Relaxed structures from a DFT study of Sc on Zn's site at the intrinsic stacking fault on (111) in ZnSe (F-43m)

They can include metastable forms and reference structures, such as a clean host or a free molecule. Learned potentials proposed many of the starting structures, and made any amorphous part.

A guest at one site (ScSe96Zn95, charge +1), relaxed in r2SCAN:
192
Lattice="12.0207 -6.9402 0 0 13.8803 0 0 0 26.1967" pbc="T T T"
Se 6.01 -3.47 2.438
Se 10.019 -3.471 2.44
Se 0 0 2.44
Se 4.007 0 2.44
Se 8.013 0 2.438
Se 2.004 3.47 2.44
Se 6.009 3.469 2.44
Se 10.018 3.47 2.438
Se 0 6.94 2.438
Se 4.007 6.94 2.438
Se 8.014 6.94 2.438
Se 2.004 10.412 2.44
Zn 8.013 -4.626 3.245
Zn 2.004 -1.155 3.25
Zn 6.011 -1.157 3.247
Zn 10.017 -1.156 3.245
Zn 0.001 2.313 3.25
Zn 4.006 2.313 3.25
Zn 8.015 2.314 3.245
Zn 2.004 5.784 3.247
Zn 6.011 5.784 3.245
Zn 10.017 5.783 3.247
Zn 0 9.253 3.245
Zn 4.007 9.253 3.245
Se 8.011 -4.625 5.704
Se 2.004 -1.156 5.712
Se 6.011 -1.157 5.707
Se 10.014 -1.155 5.704
Se 0.001 2.313 5.712
Se 4.006 2.313 5.712
Se 8.016 2.315 5.704
Se 2.004 5.784 5.707
Se 6.013 5.785 5.704
Se 10.017 5.783 5.707
Se 0 9.25 5.704
Se 4.007 9.25 5.704
Zn 8.014 -2.313 6.513
Zn 12.017 -2.309 6.505
Zn 2.004 1.157 6.513
Zn 6.016 1.158 6.505
Zn 10.017 1.157 6.512
Zn 4.011 4.631 6.505
Zn 8.014 4.627 6.513
Zn 12.019 4.622 6.505
Zn 2.004 8.097 6.513
Zn 6.011 8.097 6.512
Zn 10.012 8.098 6.505
Zn 4.009 11.562 6.505
Se 10.004 -5.777 8.97
Se 8.013 -2.313 8.975
Se 12.008 -2.305 8.97
Se 2.004 1.157 8.998
Se 6.024 1.163 8.97
Se 10.017 1.157 8.973
Se 4.02 4.635 8.97
Se 8.015 4.627 8.975
Se 2.004 8.096 8.976
Se 6.01 8.097 8.973
Se -0.001 11.552 8.97
Se 4.008 11.552 8.97
Zn 4.034 -0.016 9.728
Zn 2.004 3.502 9.728
Zn 11.993 6.924 9.728
Zn 10.012 -3.467 9.792
Zn 8.022 -0.003 9.791
Zn 12.019 0.008 9.791
Zn 6.016 3.473 9.792
Zn 10.011 3.465 9.791
Zn 4.008 6.948 9.791
Zn 8.006 6.937 9.791
Zn 2.004 10.404 9.792
Zn 6.017 10.405 9.791
Se 4.111 -0.06 12.229
Se 2.004 3.59 12.229
Se 11.917 6.88 12.229
Se 10.014 -3.468 12.26
Se 8.033 -0.009 12.257
Se 12.018 0.021 12.257
Se 6.013 3.472 12.26
Se 10 3.457 12.257
Se 7.994 6.932 12.257
Se 4.009 6.961 12.257
Se 2.004 10.407 12.26
Se 6.028 10.397 12.257
Sc 2.004 1.156 13.041
Zn 8.011 -2.312 13.104
Zn 11.962 -2.258 13.115
Zn 6.088 1.179 13.115
Zn 10.017 1.157 13.103
Zn 12.002 4.548 13.115
Zn 8.016 4.628 13.104
Zn 4.065 4.682 13.115
Zn 2.003 8.094 13.104
Zn 6.01 8.097 13.103
Zn 9.94 8.12 13.115
Zn 4.026 11.489 13.115
Se 8.012 -2.313 15.554
Se 12.013 -2.308 15.558
Se 2.004 1.157 15.613
Se 6.019 1.16 15.558
Se 10.017 1.157 15.554
Se 4.015 4.632 15.558
Se 8.015 4.628 15.554
Se 2.003 8.095 15.554
Se 6.01 8.097 15.554
Se 10.008 8.1 15.558
Se -0.001 11.557 15.558
Se 4.008 11.557 15.558
Zn 10.009 -3.465 16.393
Zn 4.057 -0.029 16.409
Zn 8.024 -0.004 16.39
Zn 12.019 0.011 16.39
Zn 2.003 3.528 16.409
Zn 6.019 3.475 16.393
Zn 10.008 3.463 16.39
Zn 8.004 6.936 16.39
Zn 11.971 6.911 16.409
Zn 4.008 6.951 16.39
Zn 2.003 10.4 16.393
Zn 6.019 10.403 16.39
Se 6.011 -3.471 18.831
Se 10.015 -3.469 18.832
Se 4.01 -0.002 18.839
Se 8.014 0 18.831
Se 2.003 3.473 18.838
Se 6.013 3.471 18.832
Se 10.017 3.469 18.831
Se 0 6.941 18.831
Se 4.007 6.941 18.831
Se 8.013 6.94 18.831
Se 12.018 6.938 18.839
Se 2.003 10.407 18.832
Zn 12.015 -4.623 19.655
Zn 6.018 -1.161 19.659
Zn 10.017 -1.155 19.656
Zn 4.013 2.317 19.655
Zn 8.015 2.312 19.656
Zn 12.019 2.312 19.656
Zn 2.004 5.792 19.659
Zn 6.01 5.785 19.656
Zn 10.01 5.779 19.659
Zn 4.009 9.253 19.656
Zn 8.012 9.252 19.656
Zn 2.004 12.717 19.655
Se 8.014 -4.627 22.101
Se 2.003 -1.157 22.099
Se 6.011 -1.157 22.102
Se 10.017 -1.157 22.101
Se 0 2.313 22.099
Se 4.007 2.313 22.099
Se 8.014 2.313 22.101
Se 2.003 5.784 22.102
Se 6.01 5.783 22.101
Se 10.017 5.783 22.102
Se 0 9.254 22.101
Se 4.007 9.253 22.101
Zn 10.017 -5.783 22.919
Zn 4.007 -2.314 22.919
Zn 8.015 -2.314 22.92
Zn 2.004 1.157 22.918
Zn 6.011 1.157 22.919
Zn 10.017 1.157 22.919
Zn 0 4.627 22.919
Zn 4.007 4.627 22.919
Zn 8.013 4.626 22.92
Zn 2.004 8.098 22.92
Zn 6.01 8.097 22.919
Zn 0 11.566 22.919
Se 10.018 -5.784 25.368
Se 4.007 -2.313 25.368
Se 8.015 -2.314 25.369
Se 2.003 1.157 25.368
Se 6.01 1.157 25.368
Se 10.017 1.157 25.368
Se 0 4.626 25.368
Se 4.007 4.626 25.368
Se 8.013 4.626 25.369
Se 2.003 8.098 25.369
Se 6.01 8.097 25.368
Se 0 11.567 25.368
Zn 6.01 -3.47 26.18
Zn 10.018 -3.471 26.182
Zn 0 0 26.182
Zn 4.007 0 26.182
Zn 8.014 0 26.18
Zn 2.004 3.47 26.182
Zn 6.01 3.47 26.182
Zn 10.017 3.47 26.18
Zn 0 6.94 26.18
Zn 4.007 6.94 26.18
Zn 8.014 6.94 26.18
Zn 2.004 10.411 26.182

A guest at one site (ScSe96Zn95, charge +1), relaxed in r2SCAN:
192
Lattice="12.0207 -6.9402 0 0 13.8803 0 0 0 26.1967" pbc="T T T"
Se 6.006 -3.468 2.431
Se 10.016 -3.469 2.433
Se 0 0 2.435
Se 4.009 0.001 2.433
Se 8.014 0 2.436
Se 2.005 3.471 2.433
Se 6.015 3.473 2.431
Se 10.018 3.468 2.433
Se 0 6.935 2.431
Se 4.007 6.94 2.436
Se 8.013 6.941 2.433
Se 2.004 10.408 2.433
Zn 8.009 -4.624 3.229
Zn 2.006 -1.158 3.23
Zn 6.011 -1.156 3.241
Zn 10.017 -1.157 3.241
Zn 0 2.316 3.23
Zn 4.012 2.316 3.229
Zn 8.014 2.313 3.241
Zn 2.005 5.784 3.241
Zn 6.01 5.784 3.241
Zn 10.015 5.782 3.23
Zn 0 9.247 3.229
Zn 4.007 9.253 3.241
Se 7.999 -4.618 5.693
Se 2.01 -1.16 5.7
Se 6.01 -1.156 5.704
Se 10.017 -1.157 5.704
Se 0 2.321 5.7
Se 4.023 2.322 5.693
Se 8.015 2.313 5.704
Se 2.004 5.783 5.704
Se 6.011 5.784 5.704
Se 10.011 5.78 5.7
Se 0 9.236 5.693
Se 4.007 9.253 5.704
Zn 10.002 -5.775 6.445
Zn 2.019 1.166 6.444
Zn 0.001 11.549 6.444
Zn 4.017 -2.319 6.516
Zn 8.015 -2.307 6.514
Zn 6.016 1.153 6.514
Zn 10.012 1.154 6.514
Zn 0.001 4.638 6.516
Zn 4.007 4.633 6.514
Zn 8.005 4.621 6.516
Zn 2.01 8.094 6.515
Zn 6.006 8.093 6.514
Se 9.93 -5.733 8.945
Se 2.091 1.207 8.945
Se 0 11.466 8.944
Se 4.011 -2.315 8.979
Se 7.999 -2.303 8.975
Se 10.016 1.139 8.975
Se 6.027 1.165 8.975
Se 0 4.631 8.979
Se 4.022 4.637 8.975
Se 8.011 4.625 8.979
Se 2.005 8.079 8.975
Se 5.995 8.105 8.975
Zn 6.013 -3.471 9.82
Zn 10 -3.399 9.828
Sc 0.001 0 9.812
Zn 4.078 -0.021 9.827
Zn 8.014 0 9.817
Zn 9.965 3.419 9.828
Zn 2.021 3.541 9.827
Zn 6.008 3.469 9.82
Zn 0.001 6.943 9.82
Zn 4.007 6.94 9.817
Zn 7.943 6.919 9.828
Zn 2.056 10.36 9.827
Se 6.012 -3.471 12.271
Se 10.016 -3.461 12.274
Se 4.015 -0.003 12.273
Se 8.014 0 12.269
Se 2.005 3.479 12.273
Se 6.01 3.469 12.271
Se 10.011 3.465 12.274
Se 0.001 6.941 12.271
Se 4.008 6.94 12.269
Se 8.006 6.937 12.274
Se 2.011 10.405 12.274
Se 0.001 0 12.372
Zn 9.96 -5.75 13.142
Zn 4.015 -2.318 13.115
Zn 8.006 -2.306 13.111
Zn 10.016 1.146 13.111
Zn 2.063 1.191 13.143
Zn 6.021 1.16 13.111
Zn 0 4.636 13.115
Zn 4.016 4.634 13.11
Zn 8.006 4.622 13.115
Zn 2.006 8.086 13.11
Zn 6.001 8.1 13.111
Zn 0.001 11.498 13.143
Se 10.011 -5.78 15.574
Se 4.007 -2.314 15.56
Se 8.012 -2.312 15.557
Se 2.01 1.16 15.574
Se 6.012 1.157 15.557
Se 10.017 1.154 15.557
Se 0 4.627 15.56
Se 4.009 4.628 15.557
Se 8.014 4.626 15.56
Se 2.004 8.095 15.557
Se 6.009 8.098 15.558
Se 0 11.559 15.574
Zn 6.012 -3.471 16.385
Zn 10.015 -3.46 16.391
Zn 0 0 16.383
Zn 4.017 -0.003 16.391
Zn 8.014 0 16.384
Zn 2.006 3.48 16.391
Zn 6.01 3.469 16.385
Zn 10.01 3.463 16.391
Zn 0 6.941 16.385
Zn 4.007 6.94 16.384
Zn 8.004 6.937 16.391
Zn 2.011 10.403 16.391
Se 6.011 -3.47 18.829
Se 10.017 -3.469 18.832
Se 0 0 18.826
Se 4.009 0 18.832
Se 8.014 0 18.829
Se 2.004 3.471 18.832
Se 6.011 3.47 18.829
Se 10.017 3.469 18.832
Se 0 6.94 18.829
Se 4.007 6.94 18.829
Se 8.013 6.94 18.832
Se 2.005 10.409 18.832
Zn 8.013 -4.626 19.649
Zn 2.004 -1.157 19.647
Zn 6.013 -1.158 19.649
Zn 10.017 -1.155 19.649
Zn 0 2.314 19.647
Zn 4.008 2.314 19.649
Zn 8.012 2.312 19.649
Zn 2.004 5.785 19.649
Zn 6.009 5.782 19.649
Zn 10.017 5.783 19.647
Zn 0 9.252 19.649
Zn 4.009 9.252 19.649
Se 8.014 -4.627 22.097
Se 2.003 -1.157 22.096
Se 6.011 -1.157 22.097
Se 10.017 -1.157 22.097
Se 0 2.312 22.096
Se 4.007 2.313 22.097
Se 8.014 2.313 22.097
Se 2.004 5.784 22.097
Se 6.01 5.783 22.097
Se 10.018 5.784 22.096
Se 0 9.253 22.097
Se 4.007 9.253 22.097
Zn 10.018 -5.784 22.909
Zn 4.007 -2.313 22.908
Zn 8.014 -2.313 22.91
Zn 2.004 1.157 22.909
Zn 6.011 1.156 22.91
Zn 10.017 1.157 22.91
Zn 0 4.626 22.908
Zn 4.007 4.627 22.91
Zn 8.014 4.627 22.908
Zn 2.004 8.097 22.91
Zn 6.011 8.096 22.91
Zn 0 11.567 22.909
Se 10.018 -5.784 25.364
Se 4.006 -2.313 25.362
Se 8.014 -2.313 25.364
Se 2.004 1.156 25.364
Se 6.011 1.157 25.364
Se 10.017 1.156 25.364
Se 0 4.625 25.362
Se 4.008 4.627 25.364
Se 8.015 4.627 25.362
Se 2.004 8.096 25.364
Se 6.01 8.097 25.364
Se 0 11.567 25.364
Zn 6.009 -3.469 26.17
Zn 10.017 -3.47 26.17
Zn 0 0 26.171
Zn 4.008 0 26.17
Zn 8.014 0 26.174
Zn 2.004 3.47 26.17
Zn 6.012 3.471 26.17
Zn 10.017 3.47 26.17
Zn 0 6.938 26.17
Zn 4.007 6.94 26.174
Zn 8.014 6.94 26.17
Zn 2.004 10.41 26.17

A guest at one site (ScSe96Zn95, charge +1), relaxed in r2SCAN:
192
Lattice="12.0207 -6.9402 0 0 13.8803 0 0 0 26.1967" pbc="T T T"
Se 6.012 -3.471 2.444
Se 10.018 -3.471 2.444
Se 0 0 2.443
Se 4.007 0 2.444
Se 8.014 0 2.442
Se 2.003 3.469 2.444
Se 6.01 3.469 2.444
Se 10.018 3.471 2.444
Se 0 6.941 2.444
Se 4.007 6.94 2.442
Se 8.015 6.94 2.444
Se 2.003 10.411 2.444
Zn 8.015 -4.627 3.258
Zn 2.003 -1.157 3.257
Zn 6.011 -1.157 3.255
Zn 10.018 -1.157 3.255
Zn 0 2.313 3.257
Zn 4.006 2.313 3.258
Zn 8.014 2.313 3.255
Zn 2.004 5.783 3.255
Zn 6.011 5.783 3.255
Zn 10.018 5.784 3.257
Zn 0 9.254 3.258
Zn 4.007 9.253 3.255
Se 8.016 -4.628 5.712
Se 2.003 -1.157 5.713
Se 6.011 -1.156 5.709
Se 10.017 -1.157 5.709
Se 0 2.313 5.713
Se 4.006 2.312 5.712
Se 8.015 2.313 5.709
Se 2.004 5.783 5.709
Se 6.011 5.784 5.709
Se 10.018 5.784 5.713
Se 0 9.255 5.712
Se 4.007 9.253 5.709
Zn 10.019 -5.784 6.522
Zn 4.009 -2.314 6.516
Zn 8.014 -2.313 6.517
Zn 2.003 1.156 6.522
Zn 6.011 1.157 6.517
Zn 10.018 1.156 6.517
Zn 0.001 4.628 6.516
Zn 4.008 4.627 6.517
Zn 8.013 4.626 6.516
Zn 2.004 8.096 6.517
Zn 6.01 8.097 6.517
Zn 0.001 11.568 6.522
Se 10.018 -5.784 8.985
Se 4.01 -2.315 8.975
Se 8.013 -2.312 8.976
Se 2.004 1.157 8.985
Se 6.013 1.158 8.976
Se 10.018 1.155 8.976
Se 0.001 4.629 8.975
Se 4.009 4.628 8.976
Se 8.012 4.625 8.975
Se 2.004 8.095 8.976
Se 6.009 8.098 8.976
Se 0.001 11.567 8.985
Zn 6.012 -3.471 9.79
Zn 10.017 -3.464 9.781
Zn 0.001 0 9.79
Zn 4.013 -0.003 9.781
Zn 8.015 0 9.788
Zn 2.005 3.476 9.781
Zn 6.01 3.469 9.789
Zn 10.013 3.466 9.781
Zn 0.001 6.941 9.789
Zn 4.008 6.94 9.788
Zn 8.009 6.938 9.781
Zn 2.009 10.406 9.781
Se 6.013 -3.472 12.258
Se 10.017 -3.455 12.252
Se 0.001 0 12.281
Se 4.022 -0.007 12.252
Se 8.015 0 12.255
Se 2.005 3.486 12.252
Se 6.009 3.469 12.258
Se 10.004 3.461 12.252
Se 0.001 6.943 12.258
Se 4.008 6.94 12.255
Se 8.001 6.933 12.252
Se 2.018 10.402 12.252
Zn 9.99 -5.768 13.012
Zn 2.032 1.173 13.011
Zn 0 11.534 13.01
Zn 4.014 -2.317 13.076
Zn 8.009 -2.309 13.077
Zn 10.016 1.149 13.077
Zn 6.019 1.159 13.076
Zn 0 4.634 13.075
Zn 4.014 4.632 13.076
Zn 8.007 4.623 13.076
Zn 2.006 8.089 13.076
Zn 6.004 8.099 13.077
Se 9.912 -5.723 15.512
Se 4.012 -2.316 15.543
Se 7.998 -2.301 15.542
Se 10.015 1.137 15.542
Se 2.111 1.218 15.512
Se 6.03 1.164 15.542
Se 0 4.632 15.543
Se 4.023 4.639 15.542
Se 8.009 4.624 15.543
Se 2.007 8.076 15.542
Se 5.992 8.104 15.542
Se 0 11.444 15.511
Sc 0.002 0 16.311
Zn 6.015 -3.472 16.382
Zn 10.001 -3.391 16.394
Zn 4.086 -0.026 16.394
Zn 8.014 0 16.383
Zn 9.957 3.416 16.394
Zn 2.021 3.55 16.394
Zn 6.007 3.468 16.383
Zn 0 6.944 16.382
Zn 4.007 6.94 16.383
Zn 7.937 6.914 16.394
Zn 2.064 10.355 16.394
Se 6.008 -3.469 18.827
Se 10.011 -3.465 18.832
Se 4.015 0.002 18.832
Se 8.014 0 18.829
Se 2.01 3.475 18.832
Se 6.013 3.471 18.828
Se 10.016 3.461 18.832
Se 0 6.937 18.827
Se 4.007 6.94 18.829
Se 8.006 6.943 18.832
Se 2.005 10.401 18.832
Se 0 0 18.886
Zn 8.004 -4.621 19.661
Zn 2.051 -1.184 19.681
Zn 6.02 -1.161 19.663
Zn 10.016 -1.147 19.662
Zn 4.017 2.319 19.661
Zn 8.006 2.307 19.662
Zn 0 2.37 19.682
Zn 2.005 5.793 19.663
Zn 6.001 5.78 19.662
Zn 9.968 5.754 19.682
Zn 0.001 9.242 19.661
Zn 4.015 9.247 19.662
Se 8.012 -4.626 22.102
Se 2.006 -1.158 22.111
Se 6.011 -1.157 22.104
Se 10.017 -1.156 22.104
Se 0 2.316 22.111
Se 4.009 2.314 22.102
Se 8.014 2.313 22.104
Se 2.004 5.784 22.104
Se 6.01 5.783 22.104
Se 10.015 5.782 22.112
Se 0 9.251 22.102
Se 4.008 9.253 22.104
Zn 10.011 -5.78 22.927
Zn 4.014 -2.318 22.932
Zn 8.014 -2.312 22.928
Zn 2.01 1.16 22.928
Zn 6.011 1.156 22.928
Zn 10.016 1.156 22.928
Zn 0 4.635 22.932
Zn 4.007 4.628 22.928
Zn 8.007 4.622 22.932
Zn 2.005 8.096 22.928
Zn 6.01 8.096 22.928
Zn 0.001 11.56 22.927
Se 10.018 -5.784 25.371
Se 4.008 -2.314 25.375
Se 8.014 -2.314 25.372
Se 2.004 1.157 25.371
Se 6.01 1.156 25.372
Se 10.018 1.157 25.372
Se 0 4.627 25.375
Se 4.007 4.626 25.372
Se 8.013 4.626 25.375
Se 2.004 8.097 25.372
Se 6.011 8.097 25.372
Se 0 11.567 25.371
Zn 6.012 -3.471 26.192
Zn 10.017 -3.47 26.191
Zn 0 0 26.19
Zn 4.008 0 26.191
Zn 8.014 0 26.19
Zn 2.004 3.47 26.191
Zn 6.009 3.469 26.192
Zn 10.018 3.469 26.191
Zn 0 6.941 26.192
Zn 4.007 6.94 26.19
Zn 8.014 6.94 26.191
Zn 2.004 10.41 26.191

A guest at one site (ScSe96Zn95, charge +1), relaxed in r2SCAN:
192
Lattice="12.0207 -6.9402 0 0 13.8803 0 0 0 26.1967" pbc="T T T"
Zn 10.009 -3.465 0.008
Zn 4.065 -0.033 0.041
Zn 8.024 -0.004 0.007
Zn 2.004 3.538 0.041
Zn 6.02 3.475 0.007
Zn 10.01 3.463 0.007
Zn 8.004 6.937 0.007
Zn 11.963 6.907 0.041
Zn -0.001 6.951 0.007
Zn 4.009 6.95 0.007
Zn 2.004 10.4 0.007
Zn 6.019 10.403 0.007
Se 6.012 -3.471 2.449
Se 10.016 -3.469 2.448
Se 8.015 0 2.449
Se 6.013 3.471 2.448
Se 10.017 3.469 2.449
Se 0 6.941 2.449
Se 4.008 6.941 2.449
Se 8.013 6.94 2.449
Se 2.004 10.408 2.448
Se 4.013 -0.003 2.468
Se 2.004 3.477 2.468
Se 12.015 6.937 2.467
Zn 12.014 -4.622 3.277
Zn 6.022 -1.163 3.282
Zn 10.019 -1.155 3.274
Zn 4.015 2.318 3.277
Zn 8.015 2.312 3.274
Zn 2.004 5.796 3.282
Zn 6.01 5.785 3.274
Zn 10.007 5.777 3.282
Zn -0.001 9.254 3.274
Zn 4.009 9.254 3.274
Zn 8.013 9.252 3.274
Zn 2.004 12.715 3.277
Se 8.014 -4.627 5.718
Se 2.004 -1.157 5.72
Se 6.013 -1.158 5.724
Se 10.018 -1.157 5.718
Se 0 2.314 5.72
Se 4.008 2.314 5.72
Se 8.014 2.313 5.718
Se 2.004 5.786 5.724
Se 6.01 5.783 5.718
Se 10.016 5.782 5.724
Se 0 9.254 5.718
Se 4.007 9.254 5.718
Zn 10.016 -5.783 6.538
Zn 4.008 -2.315 6.538
Zn 8.017 -2.315 6.539
Zn 2.004 1.157 6.537
Zn 6.012 1.157 6.538
Zn 10.018 1.157 6.536
Zn 0 4.628 6.538
Zn 4.008 4.628 6.538
Zn 8.012 4.625 6.539
Zn 2.004 8.1 6.539
Zn 6.011 8.097 6.536
Zn 0 11.566 6.538
Se 10.018 -5.783 8.986
Se 4.007 -2.313 8.986
Se 8.015 -2.314 8.987
Se 2.004 1.157 8.986
Se 6.011 1.157 8.986
Se 10.018 1.157 8.984
Se 0 4.627 8.986
Se 4.007 4.627 8.986
Se 8.013 4.626 8.987
Se 2.004 8.098 8.987
Se 6.011 8.097 8.984
Se 0 11.567 8.986
Zn 6.011 -3.471 9.803
Zn 10.018 -3.47 9.805
Zn 0 0 9.804
Zn 4.007 0 9.804
Zn 8.015 0 9.804
Zn 2.004 3.47 9.804
Zn 6.01 3.47 9.805
Zn 10.018 3.47 9.804
Zn 0 6.94 9.804
Zn 4.008 6.941 9.804
Zn 8.014 6.94 9.804
Zn 2.004 10.411 9.805
Se 6.01 -3.471 12.263
Se 10.017 -3.47 12.264
Se 0 0 12.264
Se 4.007 0 12.264
Se 8.015 0.001 12.263
Se 2.004 3.47 12.264
Se 6.011 3.47 12.264
Se 10.018 3.469 12.263
Se -0.001 6.94 12.263
Se 4.008 6.94 12.263
Se 8.014 6.941 12.263
Se 2.004 10.41 12.264
Zn 10.017 -5.784 13.078
Zn 4.007 -2.314 13.078
Zn 8.013 -2.313 13.077
Zn 2.004 1.157 13.078
Zn 6.011 1.157 13.078
Zn 10.018 1.157 13.08
Zn 0 4.627 13.078
Zn 4.007 4.627 13.078
Zn 8.015 4.628 13.077
Zn 2.004 8.095 13.077
Zn 6.011 8.097 13.08
Zn 0 11.566 13.078
Se 10.016 -5.783 15.542
Se 8.01 -2.311 15.54
Se 2.004 1.157 15.544
Se 6.012 1.157 15.542
Se 10.018 1.157 15.544
Se -0.001 4.628 15.542
Se 4.009 4.628 15.542
Se 8.019 4.629 15.54
Se 2.004 8.092 15.54
Se 6.011 8.097 15.544
Se 0 11.565 15.542
Se 4.007 11.565 15.542
Zn 10.012 -3.467 16.339
Zn 4.01 -0.001 16.34
Zn 2.004 3.473 16.341
Zn 6.016 3.473 16.339
Zn 12.019 6.939 16.34
Zn 2.004 10.404 16.339
Zn 6.011 -3.471 16.351
Zn 8.015 0.001 16.351
Zn 10.018 3.469 16.351
Zn -0.001 6.941 16.351
Zn 4.008 6.941 16.351
Zn 8.013 6.941 16.351
Se 6.011 -3.471 18.814
Se 10.003 -3.461 18.803
Se 4.014 -0.004 18.809
Se 8.015 0 18.814
Se 2.004 3.477 18.81
Se 6.026 3.479 18.802
Se 10.018 3.47 18.814
Se 0 6.94 18.814
Se 4.008 6.94 18.814
Se 8.014 6.941 18.814
Se 12.015 6.936 18.809
Se 2.004 10.393 18.802
Zn 12.005 -4.618 19.553
Zn 6.021 -1.162 19.623
Zn 10.019 -1.15 19.625
Zn 4.023 2.322 19.554
Zn 8.019 2.309 19.624
Zn 12.015 2.311 19.625
Zn 2.004 5.795 19.623
Zn 6.01 5.79 19.624
Zn 10.008 5.778 19.623
Zn 8.01 9.25 19.624
Zn 4.013 9.251 19.624
Zn 2.004 12.706 19.554
Se 11.933 -4.576 22.055
Se 6.016 -1.16 22.087
Se 10.005 -1.147 22.086
Se 8.03 2.32 22.085
Se 12.019 2.297 22.085
Se 4.096 2.365 22.055
Se 2.004 5.789 22.087
Se 6.025 5.793 22.085
Se 10.013 5.781 22.087
Se 4.009 9.236 22.085
Se 7.999 9.26 22.086
Se 2.004 12.621 22.054
Zn 8.018 -2.316 22.924
Zn 12.007 -2.241 22.933
Zn 6.081 1.133 22.933
Sc 2.005 1.156 22.914
Zn 10.018 1.157 22.922
Zn 8.011 4.624 22.924
Zn 11.965 4.578 22.933
Zn 4.022 4.7 22.933
Zn 2.004 8.101 22.924
Zn 6.011 8.097 22.922
Zn 9.948 8.073 22.933
Zn 4.063 11.518 22.933
Se 10.01 -5.781 25.374
Se 8.013 -2.312 25.37
Se 12.015 -2.308 25.374
Se 6.018 1.159 25.374
Se 10.018 1.157 25.37
Se 4.014 4.631 25.374
Se 8.016 4.628 25.37
Se 2.004 8.095 25.37
Se 6.011 8.097 25.369
Se -0.001 11.559 25.374
Se 4.009 11.559 25.374
Se 2.004 1.157 25.477
